Relaxed crystal structures

Bi2Po2Se (R-3m), relaxed in r2SCAN+D4:
{"group": "R-3m", "cell": {"a": 4.374, "c": 31.226}, "sites": [["Bi", "6c", 0, 0, 0.3914], ["Po", "6c", 0, 0, 0.2164], ["Se", "3a", 0, 0, 0]]}

Bi2Te2Se (R-3m), relaxed in rVV10:
{"group": "R-3m", "cell": {"a": 4.396, "c": 30.875}, "sites": [["Bi", "6c", 0, 0, 0.3942], ["Te", "6c", 0, 0, 0.2145], ["Se", "3a", 0, 0, 0]]}

Bi2PoSe2 (R-3m), relaxed in r2SCAN+D4:
{"group": "R-3m", "cell": {"a": 4.277, "c": 30.269}, "sites": [["Bi", "6c", 0, 0, 0.4061], ["Se", "6c", 0, 0, 0.2119], ["Po", "3a", 0, 0, 0]]}

Sb2PoSe2 (R-3m), relaxed in r2SCAN+D4:
{"group": "R-3m", "cell": {"a": 4.158, "c": 29.978}, "sites": [["Sb", "6c", 0, 0, 0.405], ["Se", "6c", 0, 0, 0.2125], ["Po", "3a", 0, 0, 0]]}
